Relaxed surfaces of Ba2O9Ta7S (I4mm)

Miller indices refer to the conventional cell with roughly a = 4.2 Å, c = 93.8 Å. A slab's termination, or an adsorbate's site, needn't be the most stable one. Unless it was free, the lattice is the bulk crystal's, which may come from another functional.

A (114) slab (24 Ba, 108 O, 12 S and 84 Ta atoms), relaxed in r2SCAN with the first 97 atoms held:
228
Lattice="5.9595 0 0 2.9798 47.4035 0 0 0 29.4356" pbc="T T F"
Ta 2.98 26.727 12.257
O 4.47 39.193 12.334
O 7.449 39.193 12.334
Ta 2.98 4.249 12.411
O 5.96 28.753 12.513
Ta 4.47 41.302 12.602
Ta 7.449 41.302 12.602
O 5.96 6.267 12.667
Ta 2.98 30.787 12.771
Ta 2.98 8.294 12.924
O 4.47 43.379 12.865
O 7.449 43.379 12.865
O 2.98 32.87 13.035
Ba 5.96 32.867 13.035
Ba 5.96 10.46 13.199
O 1.49 22.36 13.205
O 4.47 22.36 13.205
S 2.98 10.896 13.254
Ta 2.98 34.949 13.298
O 4.47 47.28 13.359
O 7.449 47.28 13.359
Ta 4.47 24.439 13.468
Ta 7.449 24.439 13.468
Ta 1.49 1.952 13.622
Ta 4.47 1.952 13.622
Ba 2.98 13.988 13.646
O 5.96 36.984 13.556
S 5.96 14.1 13.66
O 4.47 26.546 13.735
O 7.449 26.546 13.735
Ta 2.98 39.004 13.812
O 1.49 4.062 13.89
O 4.47 4.062 13.89
Ta 4.47 28.655 14.003
Ta 7.449 28.655 14.003
S 2.98 17.265 14.061
Ba 5.96 17.326 14.069
O 5.96 41.025 14.068
Ta 1.49 6.173 14.157
Ta 4.47 6.173 14.157
O 4.47 30.732 14.266
O 7.449 30.732 14.266
Ta 2.98 43.059 14.326
O 1.49 8.232 14.418
O 4.47 8.232 14.418
O 5.96 20.215 14.435
Ba 2.98 20.327 14.449
O 2.98 45.143 14.59
Ba 5.96 45.138 14.59
Ta 5.96 22.272 14.695
O 4.47 34.633 14.76
O 7.449 34.633 14.76
Ta 2.98 47.221 14.854
O 2.98 24.332 14.957
Ta 4.47 36.709 15.023
Ta 7.449 36.709 15.023
O 2.98 1.855 15.112
Ta 5.96 26.353 15.213
O 4.47 38.818 15.291
O 7.449 38.818 15.291
Ta 5.96 3.874 15.368
O 2.98 28.379 15.469
O 2.98 5.892 15.623
Ta 4.47 40.928 15.558
Ta 7.449 40.928 15.558
Ta 5.96 30.413 15.727
O 4.47 43.004 15.821
O 7.449 43.004 15.821
Ta 5.96 7.919 15.88
Ba 2.98 32.493 15.991
O 5.96 32.495 15.991
Ba 2.98 10.085 16.155
S 5.96 10.521 16.21
O 1.49 21.985 16.161
O 4.47 21.985 16.161
Ta 5.96 34.574 16.254
O 4.47 46.905 16.315
O 7.449 46.905 16.315
Ta 4.47 24.064 16.424
Ta 7.449 24.064 16.424
O 2.98 36.61 16.512
Ta 1.49 1.578 16.578
Ta 4.47 1.578 16.578
Ba 5.96 13.613 16.602
S 2.98 13.726 16.616
O 4.47 26.172 16.691
O 7.449 26.172 16.691
O 1.49 3.687 16.846
O 4.47 3.687 16.846
Ta 5.96 38.629 16.768
S 5.96 16.89 17.017
Ba 2.98 16.951 17.025
Ta 4.47 28.281 16.959
Ta 7.449 28.281 16.959
O 2.98 40.651 17.025
Ta 1.49 5.798 17.113
Ta 4.47 5.798 17.113
Ta 2.98 42.143 7.354
O 2.98 46.869 7.744
Ta 2.98 39.689 8.085
Ba 5.96 45.227 8.446
S 5.96 10.517 8.946
O 4.474 35.527 8.941
O 7.445 35.527 8.941
Ta 4.541 37.446 9.174
Ta 7.378 37.446 9.174
Ta 5.96 0.321 9.317
O 2.98 2.571 9.333
O 4.44 39.68 9.443
O 7.479 39.68 9.443
Ta 4.42 41.814 9.53
Ta 7.499 41.814 9.53
O 2.98 29.053 9.69
O 5.96 33.22 9.812
Ba 2.98 33.609 9.754
Ba 2.98 10.857 10.021
O 4.54 43.782 10.038
O 7.379 43.782 10.038
Ta 5.96 8.522 10.221
Ta 5.96 31.397 10.274
Ta 5.96 35.371 10.295
O 1.547 0.223 10.441
O 4.413 0.223 10.441
S 2.98 13.902 10.42
O 1.506 22.876 10.355
O 4.454 22.876 10.355
Ba 5.96 14.583 10.487
Ta 4.419 24.824 10.648
Ta 7.5 24.824 10.648
O 2.98 37.409 10.638
Ta 1.587 2.457 10.672
Ta 4.373 2.457 10.672
S 5.96 17.647 10.849
O 4.474 26.89 10.819
O 7.446 26.89 10.819
Ta 5.96 39.366 10.841
O 1.511 4.475 10.939
O 4.449 4.475 10.939
Ba 2.98 18.156 10.92
Ta 4.395 28.878 10.998
Ta 7.524 28.878 10.998
O 2.98 41.502 11.121
Ta 1.516 6.453 11.232
Ta 4.444 6.453 11.232
Ba 5.96 20.94 11.302
O 4.372 31.085 11.261
O 7.547 31.085 11.261
Ta 5.96 43.462 11.409
O 2.98 20.578 11.539
O 1.431 8.643 11.551
O 4.529 8.643 11.551
Ta 2.98 22.639 11.679
Ba 2.98 45.35 11.725
O 5.96 45.506 11.731
O 4.45 35.001 11.795
O 7.469 35.001 11.795
Ta 2.98 0.193 11.933
Ta 4.513 37.102 12.035
Ta 7.406 37.102 12.035
O 5.96 24.718 12.052
O 5.96 2.217 12.153
O 2.98 19.85 17.025
Ba 5.96 19.882 17.137
O 4.485 30.369 17.238
O 7.434 30.369 17.238
O 1.486 7.873 17.325
O 4.474 7.873 17.325
Ta 5.96 42.729 17.328
O 5.96 44.78 17.478
Ta 2.98 21.824 17.563
O 4.561 34.276 17.765
O 7.358 34.276 17.765
Ta 5.96 46.763 17.806
O 5.96 23.887 17.89
O 5.96 1.483 18.024
Ta 4.548 36.488 18.031
Ta 7.371 36.488 18.031
Ba 2.98 44.638 18.089
Ta 2.98 25.978 18.174
O 4.463 38.455 18.175
O 7.456 38.455 18.175
Ta 2.98 3.488 18.328
O 5.96 27.96 18.372
Ta 4.556 40.543 18.506
Ta 7.363 40.543 18.506
O 5.96 5.538 18.553
O 4.485 42.506 18.627
O 7.435 42.506 18.627
Ta 2.98 29.972 18.74
Ta 2.98 33.942 18.749
Ta 2.98 7.564 18.838
O 1.563 21.49 19.006
O 4.397 21.49 19.006
O 2.98 32.128 19.24
O 4.498 46.669 19.189
O 7.422 46.669 19.189
S 2.98 10.168 19.285
Ba 5.96 31.739 19.266
O 5.96 36.293 19.339
Ta 1.512 23.631 19.42
Ta 4.448 23.631 19.42
Ta 1.536 1.162 19.472
Ta 4.423 1.162 19.472
Ba 5.96 9.421 19.455
O 4.508 25.711 19.579
O 7.412 25.711 19.579
O 1.424 3.327 19.705
O 4.535 3.327 19.705
Ba 2.98 13.131 19.714
S 5.96 13.785 19.85
O 5.96 40.302 19.799
Ta 4.416 27.874 19.866
Ta 7.504 27.874 19.866
Ta 1.571 5.463 20.076
Ta 4.389 5.463 20.076
O 4.485 29.806 20.067
O 7.434 29.806 20.067
O 1.498 7.407 20.166
O 4.462 7.407 20.166
Ta 5.96 21.368 20.21
Ba 5.96 16.785 20.26
S 2.98 17.643 20.315
O 2.98 23.312 20.715
Ta 5.96 25.774 20.942
Ta 5.96 2.966 20.991
O 2.98 5.182 21.379
Ba 2.98 20.547 21.449
O 5.96 20.733 21.909

A (116) slab (24 Ba, 108 O, 12 S and 84 Ta atoms), relaxed in r2SCAN with the first 95 atoms held:
228
Lattice="5.9595 0 0 0 47.8695 0 0 0 27.9826" pbc="T T F"
Ta 0 26.282 11.681
O 1.49 34.574 11.741
O 4.47 34.574 11.741
Ta 2.98 43.011 11.828
O 1.49 3.558 11.911
O 4.47 3.558 11.911
O 2.98 28.288 12.062
Ta 1.49 36.63 12.131
Ta 4.47 36.63 12.131
Ba 0 45.07 12.219
O 2.98 45.075 12.22
Ta 1.49 5.649 12.309
Ta 4.47 5.649 12.309
Ba 0 13.481 12.281
S 2.98 13.592 12.302
O 1.49 21.864 12.358
O 4.47 21.864 12.358
Ta 0 30.302 12.445
O 1.49 38.719 12.529
O 4.47 38.719 12.529
Ta 2.98 47.132 12.611
O 1.49 7.689 12.696
O 4.47 7.689 12.696
Ta 1.49 23.923 12.749
Ta 4.47 23.923 12.749
O 0 32.365 12.837
Ba 2.98 32.362 12.837
S 0 16.725 12.898
Ba 2.98 16.786 12.909
Ta 1.49 40.807 12.926
Ta 4.47 40.807 12.926
O 0 1.281 12.995
O 1.49 26.01 13.146
O 4.47 26.01 13.146
Ta 0 34.423 13.229
O 1.49 42.864 13.317
O 4.47 42.864 13.317
Ta 2.98 3.28 13.375
O 2.98 19.647 13.453
Ba 0 19.758 13.474
Ta 1.49 28.098 13.543
Ta 4.47 28.098 13.543
O 2.98 36.439 13.612
O 0 5.278 13.755
Ta 2.98 21.684 13.84
O 1.49 30.155 13.934
O 4.47 30.155 13.934
Ta 0 38.439 13.992
Ta 2.98 7.286 14.136
O 1.49 46.727 14.051
O 4.47 46.727 14.051
O 0 23.724 14.228
Ta 1.49 0.913 14.442
Ta 4.47 0.913 14.442
O 2.98 40.44 14.372
Ba 0 9.43 14.544
S 2.98 9.862 14.626
Ta 2.98 25.725 14.608
O 1.49 34.017 14.668
O 4.47 34.017 14.668
O 1.49 3.002 14.839
O 4.47 3.002 14.839
Ta 0 42.455 14.755
O 0 27.731 14.99
Ta 1.49 36.073 15.059
Ta 4.47 36.073 15.059
O 0 44.518 15.148
Ba 2.98 44.514 15.147
Ta 1.49 5.093 15.236
Ta 4.47 5.093 15.236
Ba 2.98 12.924 15.208
S 0 13.036 15.229
O 1.49 21.308 15.285
O 4.47 21.308 15.285
Ta 2.98 29.746 15.373
O 1.49 38.162 15.456
O 4.47 38.162 15.456
Ta 0 46.576 15.539
O 1.49 7.132 15.624
O 4.47 7.132 15.624
Ta 1.49 23.366 15.676
Ta 4.47 23.366 15.676
Ba 0 16.23 15.836
S 2.98 16.169 15.825
Ba 0 31.805 15.764
O 2.98 31.808 15.765
O 2.98 0.724 15.922
Ta 1.49 40.251 15.853
Ta 4.47 40.251 15.853
O 1.49 25.453 16.073
O 4.47 25.453 16.073
Ta 2.98 33.866 16.156
O 1.49 42.308 16.244
O 4.47 42.308 16.244
Ta 0 2.723 16.302
S 2.98 10.231 7.205
O 0 6.414 8.039
O 1.481 0.155 8.288
O 4.479 0.155 8.288
Ba 0 10.71 8.36
Ta 2.98 8.39 8.634
Ta 1.441 2.081 8.71
Ta 4.518 2.081 8.71
O 2.98 41.493 8.652
Ta 2.98 26.54 8.917
O 1.494 35.307 8.915
O 4.465 35.307 8.915
O 1.487 4.128 9.013
O 4.472 4.128 9.013
S 0 13.692 9.01
O 0 45.639 8.995
Ba 2.98 46.074 8.963
Ba 2.98 14.301 9.178
Ta 1.427 6.117 9.323
Ta 4.533 6.117 9.323
O 0 28.694 9.262
Ta 1.551 37.232 9.324
Ta 4.409 37.232 9.324
Ta 0 43.798 9.37
O 1.481 22.489 9.558
O 4.478 22.489 9.558
O 2.98 32.962 9.646
Ba 0 33.365 9.585
O 1.479 39.268 9.644
O 4.481 39.268 9.644
Ta 0 47.768 9.61
S 2.98 17.31 9.724
O 1.475 8.249 9.833
O 4.484 8.249 9.833
Ba 0 17.785 9.816
Ta 1.429 24.406 9.853
Ta 4.531 24.406 9.853
Ta 1.563 41.241 9.947
Ta 4.396 41.241 9.947
Ta 2.98 31.111 9.966
O 2.98 1.853 10.114
Ta 2.98 35.066 10.239
O 1.55 26.515 10.299
O 4.409 26.515 10.299
Ta 0 3.834 10.417
Ba 2.98 20.514 10.424
O 1.576 43.416 10.351
O 4.383 43.416 10.351
Ta 1.458 28.585 10.548
Ta 4.502 28.585 10.548
O 0 20.147 10.67
O 0 37.02 10.733
O 2.98 5.842 10.841
Ta 0 22.209 10.893
O 1.392 30.707 10.943
O 4.567 30.707 10.943
Ta 2.98 39.004 11.051
O 1.507 47.274 11.107
O 4.453 47.274 11.107
Ta 0 7.807 11.219
O 2.98 24.268 11.349
Ta 1.457 1.478 11.491
Ta 4.503 1.478 11.491
S 0 10.463 11.487
O 0 41.019 11.462
Ba 2.98 10.03 11.662
Ba 2.98 19.191 16.19
O 0 19.059 16.388
Ta 1.464 27.537 16.49
Ta 4.496 27.537 16.49
O 0 35.868 16.521
O 2.98 4.718 16.63
Ta 0 21.154 16.753
O 1.505 29.606 16.876
O 4.454 29.606 16.876
Ta 2.98 37.906 16.915
O 1.383 46.167 17.047
O 4.577 46.167 17.047
Ta 0 6.753 17.086
O 2.98 23.132 17.14
O 0 39.877 17.25
Ta 1.461 0.42 17.44
Ta 4.499 0.42 17.44
Ta 0 25.163 17.551
O 1.584 33.448 17.646
O 4.375 33.448 17.646
O 1.557 2.483 17.676
O 4.403 2.483 17.676
S 0 9.283 17.656
Ta 2.98 41.843 17.722
Ba 2.98 8.617 17.845
O 2.98 27.147 17.868
Ta 1.517 35.565 18.05
Ta 4.442 35.565 18.05
Ta 2.98 45.784 18.017
Ta 1.43 4.594 18.122
Ta 4.53 4.594 18.122
O 1.416 20.741 18.181
O 4.544 20.741 18.181
Ba 0 12.234 18.296
O 1.413 37.627 18.28
O 4.546 37.627 18.28
Ba 0 43.586 18.34
O 2.98 43.925 18.304
O 1.493 6.487 18.428
O 4.467 6.487 18.428
S 2.98 12.439 18.398
Ta 0 29.105 18.373
Ta 1.416 22.906 18.642
Ta 4.543 22.906 18.642
Ta 0 33.058 18.639
O 0 0.311 18.723
Ta 1.548 39.714 18.748
Ta 4.411 39.714 18.748
Ba 2.98 15.35 18.995
S 0 15.702 18.985
O 1.491 24.88 18.965
O 4.468 24.88 18.965
Ba 2.98 30.795 19.024
O 0 31.206 18.974
O 1.475 41.628 19.05
O 4.485 41.628 19.05
Ta 2.98 2.437 19.065
Ta 1.437 26.927 19.274
Ta 4.523 26.927 19.274
O 2.98 35.467 19.33
Ba 0 18.711 19.362
Ta 2.98 20.531 19.358
O 1.483 28.848 19.698
O 4.477 28.848 19.698
Ta 0 37.567 19.683
O 0 22.595 19.933
O 2.98 19.772 20.96

A (118) slab (24 Ba, 108 O, 12 S and 84 Ta atoms), relaxed in r2SCAN with the first 98 atoms held:
228
Lattice="5.9595 0 0 2.9798 48.5143 0 0 0 27.8303" pbc="T T F"
O 5.96 29.559 11.464
O 4.47 35.853 11.522
O 7.449 35.853 11.522
S 2.98 17.967 11.6
Ba 5.96 18.027 11.615
O 2.98 42.282 11.615
O 1.49 0.062 11.673
O 4.47 0.062 11.673
O 2.98 6.489 11.765
Ta 4.47 25.16 11.886
Ta 7.449 25.16 11.886
Ta 2.98 31.547 11.968
Ta 4.47 37.882 12.036
Ta 7.449 37.882 12.036
Ta 5.96 44.27 12.118
Ta 1.49 2.091 12.187
Ta 4.47 2.091 12.187
Ta 5.96 8.47 12.267
O 5.96 20.85 12.331
Ba 2.98 20.959 12.358
O 4.47 27.22 12.408
O 7.449 27.22 12.408
O 2.98 33.582 12.483
Ba 5.96 33.579 12.483
O 4.47 39.943 12.559
O 7.449 39.943 12.559
Ba 2.98 46.301 12.633
O 5.96 46.306 12.634
O 1.49 4.152 12.709
O 4.47 4.152 12.709
Ba 2.98 10.586 12.803
Ta 5.96 22.86 12.84
S 5.96 11.012 12.911
Ta 4.47 29.28 12.93
Ta 7.449 29.28 12.93
Ta 2.98 35.613 12.998
Ta 4.47 42.004 13.081
Ta 7.449 42.004 13.081
Ta 5.96 48.336 13.149
Ta 1.49 6.215 13.232
Ta 4.47 6.215 13.232
O 2.98 24.873 13.35
O 4.47 31.31 13.445
O 7.449 31.31 13.445
O 5.96 37.601 13.502
O 4.47 44.033 13.595
O 7.449 44.033 13.595
O 5.96 1.813 13.654
O 1.49 8.227 13.742
O 4.47 8.227 13.742
Ba 5.96 14.034 13.677
S 2.98 14.143 13.705
Ta 5.96 26.848 13.851
Ta 2.98 39.575 14.002
Ta 2.98 3.785 14.153
O 1.49 22.397 14.26
O 4.47 22.397 14.26
O 2.98 28.827 14.352
O 4.47 35.121 14.41
O 7.449 35.121 14.41
S 5.96 17.235 14.488
Ba 2.98 17.295 14.503
O 5.96 41.55 14.503
O 4.47 47.844 14.561
O 7.449 47.844 14.561
O 5.96 5.757 14.653
Ta 4.47 24.428 14.774
Ta 7.449 24.428 14.774
Ta 5.96 30.814 14.856
Ta 4.47 37.15 14.925
Ta 7.449 37.15 14.925
Ta 2.98 43.538 15.007
Ta 1.49 1.359 15.075
Ta 4.47 1.359 15.075
Ta 2.98 7.738 15.155
O 2.98 20.118 15.219
Ba 5.96 20.227 15.247
O 4.47 26.488 15.296
O 7.449 26.488 15.296
Ba 2.98 32.847 15.371
O 5.96 32.849 15.372
O 4.47 39.211 15.447
O 7.449 39.211 15.447
O 2.98 45.574 15.523
Ba 5.96 45.569 15.522
O 1.49 3.42 15.598
O 4.47 3.42 15.598
Ba 5.96 9.854 15.692
Ta 2.98 22.128 15.728
S 2.98 10.28 15.8
Ta 4.47 28.548 15.819
Ta 7.449 28.548 15.819
Ta 5.96 34.88 15.887
Ta 4.47 41.272 15.969
Ta 7.449 41.272 15.969
Ta 2.98 47.604 16.037
Ta 1.49 5.483 16.121
Ta 4.47 5.483 16.121
Ba 5.96 15.949 7.467
S 2.98 16.142 7.709
S 2.98 10.973 8.24
Ta 5.96 27.993 8.222
Ba 2.98 19.161 8.479
S 5.96 18.812 8.564
O 1.509 23.913 8.633
O 4.45 23.913 8.633
O 2.98 30.117 8.699
O 4.474 36.752 8.746
O 7.445 36.752 8.746
O 1.484 0.976 8.901
O 4.475 0.976 8.901
O 5.96 42.944 8.854
O 5.96 7.245 9.017
Ta 4.412 25.814 9.026
Ta 7.507 25.814 9.026
O 5.96 34.365 9.342
Ba 2.98 34.774 9.301
Ta 4.53 38.65 9.27
Ta 7.389 38.65 9.27
Ta 1.433 2.876 9.43
Ta 4.527 2.876 9.43
Ba 5.96 21.869 9.4
Ba 5.96 47.502 9.448
Ta 5.96 32.496 9.54
O 2.98 47.07 9.464
O 2.98 21.544 9.634
O 4.528 27.886 9.6
O 7.391 27.886 9.6
Ta 2.98 9.182 9.698
Ba 5.96 11.306 9.672
O 4.461 40.663 9.708
O 7.458 40.663 9.708
Ta 2.98 45.207 9.712
O 1.486 4.905 9.856
O 4.473 4.905 9.856
Ta 2.98 23.538 9.944
Ta 4.439 29.937 9.973
Ta 7.48 29.937 9.973
Ta 5.96 36.433 10.053
Ta 4.543 42.614 10.131
Ta 7.376 42.614 10.131
Ta 5.96 0.647 10.201
Ta 1.425 6.869 10.284
Ta 4.535 6.869 10.284
S 5.96 14.383 10.268
Ba 2.98 14.974 10.511
O 5.96 25.575 10.508
O 4.372 32.035 10.492
O 7.548 32.035 10.492
O 2.98 38.355 10.663
O 4.557 44.763 10.666
O 7.362 44.763 10.666
O 2.98 2.565 10.815
O 1.455 8.996 10.888
O 4.505 8.996 10.888
Ta 2.98 27.528 10.963
Ta 5.96 40.314 11.1
Ta 5.96 4.525 11.242
O 1.472 23.12 11.408
O 4.487 23.12 11.408
O 5.96 24.102 16.222
O 4.482 30.587 16.339
O 7.437 30.587 16.339
O 2.98 36.858 16.372
O 2.98 1.072 16.522
O 4.456 43.317 16.489
O 7.463 43.317 16.489
O 1.502 7.509 16.604
O 4.458 7.509 16.604
Ba 2.98 13.199 16.744
S 5.96 13.445 16.678
Ta 2.98 26.11 16.751
Ta 5.96 38.868 16.888
Ta 5.96 3.088 17.033
O 1.56 21.652 17.147
O 4.399 21.652 17.147
O 5.96 28.07 17.187
O 2.98 40.816 17.34
O 4.565 34.374 17.35
O 7.354 34.374 17.35
O 2.98 5.034 17.488
O 4.364 47.107 17.515
O 7.555 47.107 17.515
Ba 5.96 16.291 17.6
S 2.98 16.643 17.657
Ta 1.56 23.789 17.712
Ta 4.4 23.789 17.712
Ta 2.98 29.991 17.802
Ta 4.497 36.463 17.88
Ta 7.422 36.463 17.88
Ta 5.96 42.757 17.926
Ta 1.462 0.69 18.03
Ta 4.497 0.69 18.03
Ta 5.96 7.06 18.061
O 4.471 25.743 18.144
O 7.448 25.743 18.144
O 4.394 38.508 18.234
O 7.525 38.508 18.234
Ta 2.98 33.923 18.316
O 1.559 2.732 18.386
O 4.401 2.732 18.386
Ba 2.98 19.63 18.361
Ta 5.96 21.427 18.367
O 2.98 32.052 18.525
Ta 5.96 46.674 18.467
Ta 4.413 27.766 18.574
Ta 7.506 27.766 18.574
Ba 5.96 31.645 18.559
O 5.96 44.799 18.634
Ba 2.98 44.457 18.65
S 5.96 9.491 18.756
Ta 4.529 40.567 18.825
Ta 7.39 40.567 18.825
Ba 2.98 8.767 18.937
Ta 1.428 4.801 18.967
Ta 4.532 4.801 18.967
O 2.98 23.407 18.981
O 4.463 29.661 19.107
O 7.456 29.661 19.107
O 5.96 36.289 19.151
O 4.457 42.458 19.242
O 7.462 42.458 19.242
O 5.96 0.512 19.302
O 1.486 6.673 19.38
O 4.474 6.673 19.38
Ta 2.98 38.365 19.63
Ta 2.98 2.601 19.773
O 5.96 20.699 19.981
